Relaxed structures: Hg2AsCl

In Hg2AsCl, every Cl atom was replaced by F, Br or I. Each began in the structure of Hg2AsCl, and the atoms and the lattice relaxed within its symmetry.

Hg2AsCl (P3m1), unstable to distortion according to a learned potential, relaxed in PBEsol (GPAW):
{"group": "P3m1", "cell": {"a": 4.104, "c": 7.164}, "sites": [["As", "1b", "1/3", "2/3", 0.4528], ["Cl", "1a", 0, 0, 0.0048], ["Hg", "1a", 0, 0, 0.6422], ["Hg", "1c", "2/3", "1/3", 0.2489]]}

Hg2AsBr (P3m1), unstable to distortion according to a learned potential, relaxed in PBEsol (GPAW):
{"group": "P3m1", "cell": {"a": 4.126, "c": 7.399}, "sites": [["As", "1b", "1/3", "2/3", 0.4538], ["Br", "1a", 0, 0, 0.0031], ["Hg", "1a", 0, 0, 0.6355], ["Hg", "1c", "2/3", "1/3", 0.2562]]}

Hg2AsBr (P3m1), held on the lattice of Hg2AsCl, relaxed in PBEsol (GPAW):
{"group": "P3m1", "cell": {"a": 4.104, "c": 7.164}, "sites": [["As", "1b", "1/3", "2/3", 0.4538], ["Br", "1a", 0, 0, 0.0056], ["Hg", "1a", 0, 0, 0.6337], ["Hg", "1c", "2/3", "1/3", 0.2554]]}
